Relaxed surfaces of Ag2CdSiTeSe3 (Cm)

Miller indices refer to the conventional cell with roughly a = 8.6 Å, b = 8.5 Å, c = 7.4 Å, beta = 124.7°. A slab's termination, or an adsorbate's site, needn't be the most stable one. Unless it was free, the lattice is the bulk crystal's, which may come from another functional.

A (001) slab (6 Ag, 3 Cd, 9 Se, 3 Si and 3 Te atoms), relaxed in r2SCAN+rVV10 with the first 14 atoms held:
24
Lattice="5.9136 0 0 -0.1279 5.9122 0 0 0 32.6177" pbc="T T F"
Se 2.739 3.106 11.454
Te 0.026 5.761 11.705
Ag 1.416 1.758 13.273
Ag 4.058 4.459 13.273
Se 2.995 0.294 14.802
Se 5.556 2.912 14.802
Si 4.354 1.526 16.184
Cd 1.296 4.518 16.201
Se 5.671 0.237 17.527
Te 2.958 2.892 17.778
Ag 1.076 1.59 19.345
Ag 4.22 4.802 19.345
Se 2.574 0.043 20.874
Se 5.799 3.337 20.874
Ag 4.35 4.438 8.422
Se 0.345 2.922 8.66
Se 2.408 5.911 8.676
Cd 4.398 1.462 10.07
Si 1.406 4.385 10.095
Cd 4.251 1.637 22.335
Si 1.258 4.552 22.251
Se 2.274 3.025 23.625
Te 0.286 0.231 23.923
Ag 4.09 4.544 24.162

A (010) slab (6 Ag, 3 Cd, 9 Se, 3 Si and 3 Te atoms), relaxed in r2SCAN+rVV10 with the first 10 atoms held:
24
Lattice="7.3282 0 0 -2.5966 7.0046 0 0 0 26.4501" pbc="T T F"
Ag 4.681 6.926 10.978
Ag 2.315 3.424 11.336
Se 4.787 4.352 11.394
Cd 3.613 0.114 13.225
Te 6.221 1.158 13.225
Si -1.334 3.669 13.225
Se 0.81 4.444 13.225
Ag 2.315 3.424 15.114
Se 4.787 4.352 15.056
Ag 4.681 6.926 15.472
Se 2.734 0.851 7.132
Ag 0.484 0.396 7.955
Te 1.519 4.592 8.825
Si 3.585 0.085 9.016
Se 5.733 0.992 9.123
Cd -0.801 3.455 9.654
Se 2.467 0.788 10.93
Se 2.467 0.788 15.52
Cd -0.801 3.455 16.796
Se 5.733 0.992 17.327
Si 3.585 0.085 17.434
Te 1.519 4.592 17.625
Ag 0.484 0.396 18.495
Se 2.734 0.851 19.318

A (001) slab (6 Ag, 3 Cd, 9 Se, 3 Si and 3 Te atoms), relaxed in r2SCAN+rVV10 with the first 12 atoms held:
24
Lattice="5.9136 0 0 -0.1279 5.9122 0 0 0 31.0501" pbc="T T F"
Se 2.739 3.106 11.454
Te 0.026 5.761 11.705
Ag 1.416 1.758 13.273
Ag 4.058 4.459 13.273
Se 2.995 0.294 14.802
Se 5.556 2.912 14.802
Si 4.354 1.526 16.184
Cd 1.296 4.518 16.201
Se 5.671 0.237 17.527
Te 2.958 2.892 17.778
Ag 1.076 1.59 19.345
Ag 4.22 4.802 19.345
Ag 0.837 1.065 7.512
Ag 4.739 5.053 7.512
Se 0.068 3.166 8.68
Se 2.622 5.776 8.68
Cd 4.41 1.472 10.106
Si 1.423 4.394 10.127
Se 2.579 0.052 20.83
Se 5.79 3.333 20.83
Si 1.255 4.559 22.231
Cd 4.176 1.7 22.333
Se 2.517 3.324 23.626
Te 5.895 0.018 23.804

A (111) slab (8 Ag, 4 Cd, 12 Se, 4 Si and 4 Te atoms), relaxed in r2SCAN+rVV10 with the first 12 atoms held:
32
Lattice="5.9136 0 0 2.854 10.6764 0 0 0 27.1221" pbc="T T F"
Se 3.161 0.979 11.283
Ag 7.513 9.513 11.661
Te 5.632 7.55 12.209
Cd 7.293 5.316 12.581
Se 5.722 3.132 12.772
Ag 1.388 1.058 13.197
Se 2.919 9.591 13.925
Si 4.235 7.768 14.297
Se 3.033 5.842 14.646
Ag 4.531 3.699 15.024
Te 2.65 1.736 15.572
Cd 7.165 10.179 15.944
Se 5.946 10.345 7.365
Se 6.25 6.618 7.506
Si 6.891 8.598 8.233
Te 5.522 2.524 8.703
Ag 7.096 4.7 9.04
Cd 1.399 0.462 9.274
Se 2.831 8.719 9.492
Ag 4.822 6.777 9.662
Se 3.19 4.828 10.618
Si 4.377 2.884 10.909
Se 5.739 7.897 16.034
Ag 1.794 6.049 16.986
Se 5.918 3.864 17.241
Si 1.177 1.918 17.633
Ag 4.056 7.718 17.883
Se 3.052 10.516 17.932
Cd 3.738 4.38 18.723
Ag 4.125 0.812 19.004
Se 2.253 2.28 19.617
Te 2.432 6.606 19.603

A (110) slab (12 Ag, 6 Cd, 18 Se, 6 Si and 6 Te atoms), relaxed in r2SCAN+rVV10 with the first 22 atoms held:
48
Lattice="7.3282 0 0 -2.5966 10.8394 0 0 0 30.4368" pbc="T T F"
Se 4.787 4.571 11.617
Se -0.175 9.991 11.617
Cd 5.979 2.337 12.546
Cd 1.017 7.757 12.546
Te 1.258 3.012 13.342
Te 3.624 8.432 13.342
Ag 2.315 0.498 13.851
Ag 4.681 5.918 13.851
Se 4.787 1.053 14.596
Se -0.175 6.473 14.596
Si 1.032 4.634 15.258
Si 3.398 10.054 15.258
Se 3.175 5.135 15.85
Se -1.787 10.555 15.85
Ag 4.681 3.034 16.292
Ag -0.282 8.454 16.292
Se -0.175 3.678 16.963
Se 2.19 9.098 16.963
Cd 1.017 1.444 17.891
Cd 3.383 6.864 17.891
Te 3.624 2.119 18.688
Te -1.338 7.538 18.688
Te 6.108 4.158 7.745
Te 1.375 9.849 7.722
Cd -0.818 8.583 8.557
Ag 1.875 7.516 8.94
Se 2.612 2.079 9.07
Ag 0.058 2.27 9.192
Se 4.533 7.227 9.253
Si 5.914 5.386 9.806
Si 3.643 0.304 9.947
Se 5.839 0.61 10.543
Se 0.72 5.986 10.572
Ag 2.292 3.844 10.908
Ag 4.694 9.278 10.915
Ag -0.609 4.9 19.293
Ag 2.103 10.368 19.323
Se 2.022 5.577 19.775
Se 7.244 0.161 19.937
Si 3.356 3.872 20.559
Si -1.587 9.045 20.71
Ag -0.226 2.517 21.069
Ag 2.909 7.424 21.224
Se 0.679 9.23 21.296
Se 5.362 4.361 21.439
Cd 2.919 0.851 21.537
Se 2.09 3.082 22.316
Se 4.726 8.454 22.562
